Relaxed structures: amorphous Ba2P2O7 on GaN

The learned potential PET-MAD made the insulator by melting and quenching. DFT then relaxed each cell, the stacks only partly.

A periodic stack with two interfaces, and hydrogen caps where the channel is cut (Ba20Ga120H18N120O79P20), relaxed in r2SCAN:
377
Lattice="9.5674 5.5237 0 -9.5674 5.5237 0 0 0 51.2759" pbc="T T T"
Ga -6.409 5.553 0.036
Ga -3.236 5.564 0.049
Ga -1.376 8.308 -0.001
Ga 1.4 2.792 0.091
Ga 0.013 5.308 0.081
Ga -4.81 2.829 0.163
Ga -1.483 2.844 0.155
N 3.149 1.91 0.506
N -3.16 1.907 0.585
N 8.006 4.635 0.571
N 4.83 4.681 0.573
N -3.103 7.416 0.56
N 3.114 7.423 0.562
N 1.586 10.115 0.597
N 1.676 4.6 0.704
N -4.813 4.682 0.729
N -1.683 4.653 0.72
N 0.016 7.166 0.724
N -0.04 1.773 0.774
Ga 3.187 1.86 2.541
Ga 4.794 4.62 2.525
Ga 7.975 4.622 2.531
Ga 3.16 7.365 2.549
Ga -3.18 1.835 2.57
Ga -4.787 4.617 2.641
Ga -1.608 4.616 2.647
Ga 1.614 4.61 2.622
Ga 0.003 7.341 2.628
Ga -3.172 7.38 2.551
Ga 1.586 10.125 2.558
Ga -0.001 1.821 2.66
N 0 0 3.237
N -4.784 2.762 3.237
N -1.595 2.762 3.237
N 1.595 2.762 3.237
N 4.784 2.762 3.237
N -6.378 5.524 3.237
N -3.189 5.524 3.237
N 0 5.524 3.237
N 3.189 5.524 3.237
N 6.378 5.524 3.237
N -1.595 8.286 3.237
N 1.595 8.286 3.237
Ga 0 0 5.194
Ga -4.784 2.762 5.194
Ga -1.595 2.762 5.194
Ga 1.595 2.762 5.194
Ga 4.784 2.762 5.194
Ga -6.378 5.524 5.194
Ga -3.189 5.524 5.194
Ga 0 5.524 5.194
Ga 3.189 5.524 5.194
Ga 6.378 5.524 5.194
Ga -1.595 8.286 5.194
Ga 1.595 8.286 5.194
N -3.189 1.841 5.835
N 0 1.841 5.835
N 3.189 1.841 5.835
N -7.973 4.603 5.835
N -4.784 4.603 5.835
N -1.595 4.603 5.835
N 1.595 4.603 5.835
N 4.784 4.603 5.835
N 7.973 4.603 5.835
N -3.189 7.365 5.835
N 0 7.365 5.835
N 3.189 7.365 5.835
Ga -3.189 1.841 7.792
Ga 0 1.841 7.792
Ga 3.189 1.841 7.792
Ga -7.973 4.603 7.792
Ga -4.784 4.603 7.792
Ga -1.595 4.603 7.792
Ga 1.595 4.603 7.792
Ga 4.784 4.603 7.792
Ga 7.973 4.603 7.792
Ga -3.189 7.365 7.792
Ga 0 7.365 7.792
Ga 3.189 7.365 7.792
N 0 0 8.432
N -4.784 2.762 8.432
N -1.595 2.762 8.432
N 1.595 2.762 8.432
N 4.784 2.762 8.432
N -6.378 5.524 8.432
N -3.189 5.524 8.432
N 0 5.524 8.432
N 3.189 5.524 8.432
N 6.378 5.524 8.432
N -1.595 8.286 8.432
N 1.595 8.286 8.432
Ga 0 0 10.389
Ga -4.784 2.762 10.389
Ga -1.595 2.762 10.389
Ga 1.595 2.762 10.389
Ga 4.784 2.762 10.389
Ga -6.378 5.524 10.389
Ga -3.189 5.524 10.389
Ga 0 5.524 10.389
Ga 3.189 5.524 10.389
Ga 6.378 5.524 10.389
Ga -1.595 8.286 10.389
Ga 1.595 8.286 10.389
N -3.189 1.841 11.029
N 0 1.841 11.029
N 3.189 1.841 11.029
N -7.973 4.603 11.029
N -4.784 4.603 11.029
N -1.595 4.603 11.029
N 1.595 4.603 11.029
N 4.784 4.603 11.029
N 7.973 4.603 11.029
N -3.189 7.365 11.029
N 0 7.365 11.029
N 3.189 7.365 11.029
H -3.189 1.841 12.049
H 0 1.841 12.049
H 3.189 1.841 12.049
H -7.973 4.603 12.049
H -1.595 4.603 12.049
H 4.784 4.603 12.049
H -3.189 7.365 12.049
H 0 7.365 12.049
H 3.189 7.365 12.049
H -3.189 1.841 16.009
H 0 1.841 16.009
H 3.189 1.841 16.009
H -7.973 4.603 16.009
H -1.595 4.603 16.009
H 4.784 4.603 16.009
H -3.189 7.365 16.009
H 0 7.365 16.009
H 3.189 7.365 16.009
N -3.189 1.841 17.029
N 0 1.841 17.029
N 3.189 1.841 17.029
N -7.973 4.603 17.029
N -4.784 4.603 17.029
N -1.595 4.603 17.029
N 1.595 4.603 17.029
N 4.784 4.603 17.029
N 7.973 4.603 17.029
N -3.189 7.365 17.029
N 0 7.365 17.029
N 3.189 7.365 17.029
Ga 0 0 17.669
Ga -4.784 2.762 17.669
Ga -1.595 2.762 17.669
Ga 1.595 2.762 17.669
Ga 4.784 2.762 17.669
Ga -6.378 5.524 17.669
Ga -3.189 5.524 17.669
Ga 0 5.524 17.669
Ga 3.189 5.524 17.669
Ga 6.378 5.524 17.669
Ga -1.595 8.286 17.669
Ga 1.595 8.286 17.669
N 0 0 19.626
N -4.784 2.762 19.626
N -1.595 2.762 19.626
N 1.595 2.762 19.626
N 4.784 2.762 19.626
N -6.378 5.524 19.626
N -3.189 5.524 19.626
N 0 5.524 19.626
N 3.189 5.524 19.626
N 6.378 5.524 19.626
N -1.595 8.286 19.626
N 1.595 8.286 19.626
Ga -3.189 1.841 20.266
Ga 0 1.841 20.266
Ga 3.189 1.841 20.266
Ga -7.973 4.603 20.266
Ga -4.784 4.603 20.266
Ga -1.595 4.603 20.266
Ga 1.595 4.603 20.266
Ga 4.784 4.603 20.266
Ga 7.973 4.603 20.266
Ga -3.189 7.365 20.266
Ga 0 7.365 20.266
Ga 3.189 7.365 20.266
N -3.189 1.841 22.223
N 0 1.841 22.223
N 3.189 1.841 22.223
N -7.973 4.603 22.223
N -4.784 4.603 22.223
N -1.595 4.603 22.223
N 1.595 4.603 22.223
N 4.784 4.603 22.223
N 7.973 4.603 22.223
N -3.189 7.365 22.223
N 0 7.365 22.223
N 3.189 7.365 22.223
Ga 0 0 22.863
Ga -4.784 2.762 22.863
Ga -1.595 2.762 22.863
Ga 1.595 2.762 22.863
Ga 4.784 2.762 22.863
Ga -6.378 5.524 22.863
Ga -3.189 5.524 22.863
Ga 0 5.524 22.863
Ga 3.189 5.524 22.863
Ga 6.378 5.524 22.863
Ga -1.595 8.286 22.863
Ga 1.595 8.286 22.863
N 0 0 24.82
N -4.784 2.762 24.82
N -1.595 2.762 24.82
N 1.595 2.762 24.82
N 4.784 2.762 24.82
N -6.378 5.524 24.82
N -3.189 5.524 24.82
N 0 5.524 24.82
N 3.189 5.524 24.82
N 6.378 5.524 24.82
N -1.595 8.286 24.82
N 1.595 8.286 24.82
Ga -4.775 4.608 25.383
Ga 1.592 4.598 25.413
Ga 1.575 10.135 25.446
Ga -0.006 1.823 25.507
Ga -1.589 4.597 25.484
Ga 4.788 4.595 25.466
Ga 7.975 4.616 25.463
Ga -6.375 7.347 25.48
Ga -3.167 7.381 25.489
Ga 0.017 7.358 25.479
Ga 3.167 7.368 25.46
Ga 6.353 7.361 25.523
N 1.599 4.54 27.332
N -4.697 4.648 27.276
N -8.031 4.685 27.346
N 4.746 4.538 27.42
N 7.942 4.655 27.374
N 0.074 7.279 27.415
N 3.103 7.334 27.402
N -0.03 1.813 27.496
N -1.575 4.569 27.51
N -6.362 7.268 27.473
N -3.081 7.415 27.479
N 6.25 7.372 27.55
Ga 3.167 5.5 27.915
Ga 1.61 2.72 27.979
Ga -4.997 2.891 28.002
Ga -6.352 5.332 27.974
Ga -3.17 5.549 27.985
Ga 0.069 5.475 28.015
Ga -1.652 2.701 28.091
Ga -4.757 8.234 28.062
Ga -1.388 8.373 28.056
Ga 6.342 5.438 28.151
Ga 1.58 8.466 28.236
Ga -0.045 10.949 28.225
O -6.317 3.777 29.216
O -0.016 9.096 29.288
O 1.908 3.155 29.82
O -3.587 5.466 29.834
O 2.965 5.453 29.81
O 6.395 5.033 29.891
O 0.446 5.22 29.947
O -4.876 7.689 29.871
O -1.765 2.596 29.999
O -0.032 0.697 30.15
P 1.813 4.596 30.419
P -3.847 6.81 30.641
O -2.453 7.426 30.733
P -0.912 1.699 30.989
Ba 5.133 6.558 31.365
Ba -1.163 9.481 31.522
Ba -7.173 6.742 31.743
O -0.021 2.622 31.797
Ba -1.644 4.854 31.797
O 1.975 4.541 31.918
O 7.723 6.461 31.914
O -4.464 6.463 31.975
O 2.847 7.621 32.167
O 1.459 9.775 32.56
O -3.822 3.43 32.667
P 2.314 8.659 33.068
O -0.607 6.959 33.278
O -6.049 3.833 33.909
P -4.481 3.368 34.003
O 1.536 7.896 34.274
O 1.805 1.645 34.385
O 5.003 7.359 34.391
P 0.037 7.42 34.545
Ba 1.812 4.467 34.556
O 9.493 5.556 34.99
O -0.738 8.738 35.012
O -0.419 2.596 35.082
O -3.929 4.221 35.108
P 0.566 1.48 35.237
O 3.985 5.357 35.49
O 0.138 6.401 35.651
P 4.598 6.709 35.901
P -0.257 9.881 36.078
O 3.583 7.68 36.462
O 5.88 6.514 36.639
O 1.061 9.464 36.64
O 0.978 1.291 36.757
Ba -1.738 4.299 36.801
Ba -5.909 4.854 36.875
O -1.399 10.186 36.97
O 1.245 3.752 37.273
Ba 5.441 3.853 37.398
O 3.234 2.15 37.471
O -2.922 6.883 37.567
P 1.757 2.406 37.765
O -3.777 3.955 38.336
Ba 1.594 7.105 38.353
P -2.253 6.768 38.936
O -1.301 5.564 38.994
O -1.253 8.062 39.02
O 1.288 1.907 39.108
O 3.612 5.683 39.055
O 3.557 8.979 39.283
P -4.49 3.347 39.534
O 5.513 7.316 39.514
Ba 8.338 5.941 39.573
O 5.864 4.9 39.75
O 0.639 9.36 39.841
P 4.762 5.951 40.007
O -3.18 6.879 40.128
P -0.461 8.467 40.435
O -4.093 3.895 40.888
Ba -7.026 5.355 40.969
O 0.069 7.173 40.991
O -1.435 9.277 41.243
O 4.422 6.088 41.466
O 0.274 0.795 41.853
O -2.165 1.448 41.937
Ba -1.571 5.165 41.851
Ba -3.901 8.79 42.084
P -0.826 1.466 42.652
O -5.824 6.764 42.928
O -0.44 2.854 43.114
O -6.205 4.308 43.25
Ba 5.239 7.977 43.332
O -2.734 6.986 43.365
P -5.775 5.605 43.946
O 8.61 6.028 43.989
O 4.152 3.953 44.197
O -4.279 5.299 44.402
Ba 1.789 2.672 44.526
O -1.849 5.005 44.548
O 6.394 4.992 44.557
P -2.841 6.139 44.647
P 4.831 4.888 45.159
O -6.626 5.935 45.154
P 7.604 5.863 45.208
O 4.274 6.296 45.158
O -2.542 1.655 45.638
O -2.933 6.939 45.91
O 8.317 5.075 46.27
O 4.943 4.345 46.581
O 1.167 2.11 46.818
Ba -7.916 5.195 47.385
O -4.93 4.357 47.454
Ba 4.716 6.775 47.876
Ba -2.51 8.666 47.892
Ba -1.005 2.17 48.044
Ba 2.931 3.291 48.298
P -4.787 4.59 48.922
O 6.655 5.852 49.279
O -3.477 5.257 49.432
O -6.036 5.398 49.439
O 3.044 5.58 49.365
O -4.478 8.339 49.374
O 0.516 0.68 49.465
O -4.854 3.17 49.598
O -0.083 8.602 49.844
O -0.049 3.684 50.113
Ga -9.534 5.536 51.087
Ga 6.436 5.58 51.068
Ga 4.866 2.839 51.158
Ga 3.2 5.564 51.17
Ga 1.375 8.286 51.202

A periodic stack with two interfaces, and hydrogen caps where the channel is cut (Ba20Ga120H18N120O79P20), relaxed in r2SCAN:
377
Lattice="9.5674 5.5237 0 -9.5674 5.5237 0 0 0 50.2686" pbc="T T T"
Ga -0.018 0.042 0.072
Ga -1.544 2.727 0.083
Ga -6.332 5.482 0.06
Ga -3.199 5.496 0.111
Ga -0.038 5.564 0.065
Ga 1.563 8.3 0.078
Ga 4.918 2.869 0.155
N 3.14 7.345 0.549
N 0.139 1.907 0.586
N -4.769 4.504 0.593
N -7.981 4.641 0.628
N -1.595 4.574 0.641
N 7.925 4.638 0.561
N -6.288 7.348 0.576
N 6.446 7.325 0.606
N -0.063 7.418 0.616
N 1.551 4.726 0.671
N -3.152 7.317 0.731
N 4.68 4.611 0.832
Ga 3.195 7.347 2.526
Ga 6.375 7.355 2.55
Ga 0.026 1.858 2.578
Ga -7.974 4.608 2.607
Ga -4.78 4.575 2.566
Ga -1.592 4.597 2.611
Ga 1.602 4.63 2.589
Ga 7.946 4.606 2.551
Ga -6.366 7.368 2.576
Ga -3.18 7.363 2.641
Ga -0.011 7.373 2.583
Ga 4.77 4.62 2.674
N 0 0 3.237
N -4.784 2.762 3.237
N -1.595 2.762 3.237
N 1.595 2.762 3.237
N 4.784 2.762 3.237
N -6.378 5.524 3.237
N -3.189 5.524 3.237
N 0 5.524 3.237
N 3.189 5.524 3.237
N 6.378 5.524 3.237
N -1.595 8.286 3.237
N 1.595 8.286 3.237
Ga 0 0 5.194
Ga -4.784 2.762 5.194
Ga -1.595 2.762 5.194
Ga 1.595 2.762 5.194
Ga 4.784 2.762 5.194
Ga -6.378 5.524 5.194
Ga -3.189 5.524 5.194
Ga 0 5.524 5.194
Ga 3.189 5.524 5.194
Ga 6.378 5.524 5.194
Ga -1.595 8.286 5.194
Ga 1.595 8.286 5.194
N -3.189 1.841 5.835
N 0 1.841 5.835
N 3.189 1.841 5.835
N -7.973 4.603 5.835
N -4.784 4.603 5.835
N -1.595 4.603 5.835
N 1.595 4.603 5.835
N 4.784 4.603 5.835
N 7.973 4.603 5.835
N -3.189 7.365 5.835
N 0 7.365 5.835
N 3.189 7.365 5.835
Ga -3.189 1.841 7.792
Ga 0 1.841 7.792
Ga 3.189 1.841 7.792
Ga -7.973 4.603 7.792
Ga -4.784 4.603 7.792
Ga -1.595 4.603 7.792
Ga 1.595 4.603 7.792
Ga 4.784 4.603 7.792
Ga 7.973 4.603 7.792
Ga -3.189 7.365 7.792
Ga 0 7.365 7.792
Ga 3.189 7.365 7.792
N 0 0 8.432
N -4.784 2.762 8.432
N -1.595 2.762 8.432
N 1.595 2.762 8.432
N 4.784 2.762 8.432
N -6.378 5.524 8.432
N -3.189 5.524 8.432
N 0 5.524 8.432
N 3.189 5.524 8.432
N 6.378 5.524 8.432
N -1.595 8.286 8.432
N 1.595 8.286 8.432
Ga 0 0 10.389
Ga -4.784 2.762 10.389
Ga -1.595 2.762 10.389
Ga 1.595 2.762 10.389
Ga 4.784 2.762 10.389
Ga -6.378 5.524 10.389
Ga -3.189 5.524 10.389
Ga 0 5.524 10.389
Ga 3.189 5.524 10.389
Ga 6.378 5.524 10.389
Ga -1.595 8.286 10.389
Ga 1.595 8.286 10.389
N -3.189 1.841 11.029
N 0 1.841 11.029
N 3.189 1.841 11.029
N -7.973 4.603 11.029
N -4.784 4.603 11.029
N -1.595 4.603 11.029
N 1.595 4.603 11.029
N 4.784 4.603 11.029
N 7.973 4.603 11.029
N -3.189 7.365 11.029
N 0 7.365 11.029
N 3.189 7.365 11.029
H -3.189 1.841 12.049
H 0 1.841 12.049
H 3.189 1.841 12.049
H -7.973 4.603 12.049
H -1.595 4.603 12.049
H 4.784 4.603 12.049
H -3.189 7.365 12.049
H 0 7.365 12.049
H 3.189 7.365 12.049
H -3.189 1.841 16.009
H 0 1.841 16.009
H 3.189 1.841 16.009
H -7.973 4.603 16.009
H -1.595 4.603 16.009
H 4.784 4.603 16.009
H -3.189 7.365 16.009
H 0 7.365 16.009
H 3.189 7.365 16.009
N -3.189 1.841 17.029
N 0 1.841 17.029
N 3.189 1.841 17.029
N -7.973 4.603 17.029
N -4.784 4.603 17.029
N -1.595 4.603 17.029
N 1.595 4.603 17.029
N 4.784 4.603 17.029
N 7.973 4.603 17.029
N -3.189 7.365 17.029
N 0 7.365 17.029
N 3.189 7.365 17.029
Ga 0 0 17.669
Ga -4.784 2.762 17.669
Ga -1.595 2.762 17.669
Ga 1.595 2.762 17.669
Ga 4.784 2.762 17.669
Ga -6.378 5.524 17.669
Ga -3.189 5.524 17.669
Ga 0 5.524 17.669
Ga 3.189 5.524 17.669
Ga 6.378 5.524 17.669
Ga -1.595 8.286 17.669
Ga 1.595 8.286 17.669
N 0 0 19.626
N -4.784 2.762 19.626
N -1.595 2.762 19.626
N 1.595 2.762 19.626
N 4.784 2.762 19.626
N -6.378 5.524 19.626
N -3.189 5.524 19.626
N 0 5.524 19.626
N 3.189 5.524 19.626
N 6.378 5.524 19.626
N -1.595 8.286 19.626
N 1.595 8.286 19.626
Ga -3.189 1.841 20.266
Ga 0 1.841 20.266
Ga 3.189 1.841 20.266
Ga -7.973 4.603 20.266
Ga -4.784 4.603 20.266
Ga -1.595 4.603 20.266
Ga 1.595 4.603 20.266
Ga 4.784 4.603 20.266
Ga 7.973 4.603 20.266
Ga -3.189 7.365 20.266
Ga 0 7.365 20.266
Ga 3.189 7.365 20.266
N -3.189 1.841 22.223
N 0 1.841 22.223
N 3.189 1.841 22.223
N -7.973 4.603 22.223
N -4.784 4.603 22.223
N -1.595 4.603 22.223
N 1.595 4.603 22.223
N 4.784 4.603 22.223
N 7.973 4.603 22.223
N -3.189 7.365 22.223
N 0 7.365 22.223
N 3.189 7.365 22.223
Ga 0 0 22.863
Ga -4.784 2.762 22.863
Ga -1.595 2.762 22.863
Ga 1.595 2.762 22.863
Ga 4.784 2.762 22.863
Ga -6.378 5.524 22.863
Ga -3.189 5.524 22.863
Ga 0 5.524 22.863
Ga 3.189 5.524 22.863
Ga 6.378 5.524 22.863
Ga -1.595 8.286 22.863
Ga 1.595 8.286 22.863
N 0 0 24.82
N -4.784 2.762 24.82
N -1.595 2.762 24.82
N 1.595 2.762 24.82
N 4.784 2.762 24.82
N -6.378 5.524 24.82
N -3.189 5.524 24.82
N 0 5.524 24.82
N 3.189 5.524 24.82
N 6.378 5.524 24.82
N -1.595 8.286 24.82
N 1.595 8.286 24.82
Ga -4.788 4.599 25.429
Ga 1.602 4.592 25.368
Ga 7.97 4.61 25.444
Ga 0.001 7.369 25.434
Ga -3.166 1.861 25.479
Ga 0.011 1.85 25.523
Ga 3.168 1.851 25.512
Ga -1.581 4.595 25.484
Ga 4.771 4.602 25.467
Ga 3.18 7.348 25.506
Ga -3.205 7.385 25.467
Ga 1.599 10.102 25.521
N 1.586 4.566 27.207
N -0.066 7.399 27.345
N -3.099 1.917 27.431
N -4.777 4.588 27.387
N 4.774 4.641 27.394
N 7.948 4.628 27.427
N -3.264 7.426 27.434
N 0.042 1.795 27.497
N 3.105 1.814 27.477
N -1.565 4.644 27.468
N 3.21 7.317 27.488
N 1.612 10.021 27.558
Ga 0.154 5.519 27.941
Ga -3.182 5.554 27.889
Ga 6.338 5.584 27.918
Ga -1.631 8.3 27.932
Ga -6.363 5.507 28.018
Ga 4.808 8.265 27.953
Ga 0.012 11.02 28.006
Ga 4.577 2.864 28.151
Ga 3.026 5.413 28.154
Ga -1.397 2.846 28.319
Ga 1.555 2.968 28.281
Ga 1.554 8.022 28.266
O 1.339 6.31 29.305
O 3.084 3.875 29.355
O 0.052 3.603 29.494
O -3.204 5.607 29.819
O 5.904 5.768 29.797
O -5.75 5.594 29.895
O 4.835 8.093 29.892
O -1.142 8.382 29.878
O -4.457 7.779 29.971
O -0.275 10.78 29.994
O -2.237 2.285 30.161
O 1.332 8.852 30.262
P -4.465 6.31 30.411
P 5.959 7.178 30.476
P -0.093 9.332 30.486
Ba -0.681 5.696 30.928
Ba 4.448 4.279 31.509
O -4.434 6.165 31.918
O 5.683 6.961 31.953
Ba -0.538 1.613 32.143
Ba -5.902 3.933 32.095
O -0.306 9.307 32.064
O -2.795 8.822 32.435
O -7.7 5.989 32.589
O -1.65 4.221 32.772
P -1.554 9.315 33.159
O 7.912 5.229 33.61
O 2.928 2.432 33.707
O -3.865 3.613 33.944
P -2.368 3.777 34.032
P -7.253 6.431 33.967
O -1.136 8.321 34.232
O 4.185 4.448 34.289
Ba -3.78 7.138 34.259
O -6.079 5.589 34.469
O -1.669 2.544 34.607
O 1.21 1.063 34.977
P 3.178 3.503 34.95
O -2.097 5.001 35.079
Ba 5.912 6.411 35.197
O 1.882 4.112 35.386
O 3.848 2.65 36.037
Ba 0.048 2.612 36.718
P -2.435 5.099 36.698
O -3.153 6.441 36.762
Ba -0.538 7.827 36.843
O 6.563 4.244 36.937
O -3.317 3.932 37.078
Ba -5.878 5.498 37.233
O -1.073 5.122 37.352
O 7.648 6.44 37.407
O 4.322 6.827 37.442
O 1.89 7.615 37.529
P 7.348 5.044 37.996
Ba 4.21 4.147 38.285
P 3.173 7.408 38.317
O 1.523 1.042 38.389
O -0.986 9.799 38.482
O 3.654 8.801 38.873
Ba -3.304 2.389 39.276
O 6.442 5.26 39.257
O -5.315 7.062 39.256
O 3.02 6.441 39.528
O -0.16 2.419 39.682
P 1.024 1.457 39.761
O 2.192 2.358 40.456
O -8.792 5.812 40.716
P -5.758 7.491 40.654
O 4.399 3.337 40.983
Ba 2.656 9.501 41.212
Ba -1.476 10.049 41.242
O -5.649 6.376 41.671
O 4.838 8.037 41.691
O 0.355 8.062 41.661
O -2.4 1.582 41.842
O -1.241 6.033 42.048
Ba 3.35 5.654 42.078
Ba -0.384 3.546 42.179
P -3.571 2.174 42.69
P -0.278 7.075 42.681
O 2.474 3.438 43.187
O -3.056 3.459 43.357
O 0.855 6.259 43.37
O -1.164 7.929 43.645
O 5.427 6.649 43.667
Ba -3.357 5.993 43.986
O -5.019 7.952 44.434
P 3.193 3.099 44.462
O 0.01 2.918 44.618
O 0.341 0.354 44.745
P 0.673 1.716 45.233
O 2.259 1.953 45.237
O 3.264 4.285 45.435
Ba -1.142 9.304 45.927
Ba 0.837 5.249 46.017
O 0.929 8.017 46.094
O -4.7 5.233 46.331
O -1.723 6.395 46.367
Ba 5.091 6.754 46.459
O 7.682 6.313 46.644
O 3.032 9.172 46.617
O 0.411 1.876 46.816
P 1.963 8.099 47.187
O 2.641 6.757 47.332
P -5.413 4.502 47.426
Ba -5.26 7.93 47.355
P -0.872 1.313 47.632
P -1.662 6.428 47.891
O -4.645 3.426 48.196
O -1.426 7.897 48.329
O -1.376 2.499 48.434
O -6.138 5.488 48.377
O -0.433 5.601 48.401
O 9.28 5.681 48.443
O -2.963 5.89 48.517
O 1.448 8.674 48.491
O 2.717 3.812 48.799
O 5.862 3.635 48.946
O 4.853 6.298 48.981
Ga 3.269 5.412 50.024
Ga 6.146 5.38 50.101
Ga 4.812 8.041 50.071
Ga 1.788 2.953 50.225
Ga -1.702 8.332 50.199
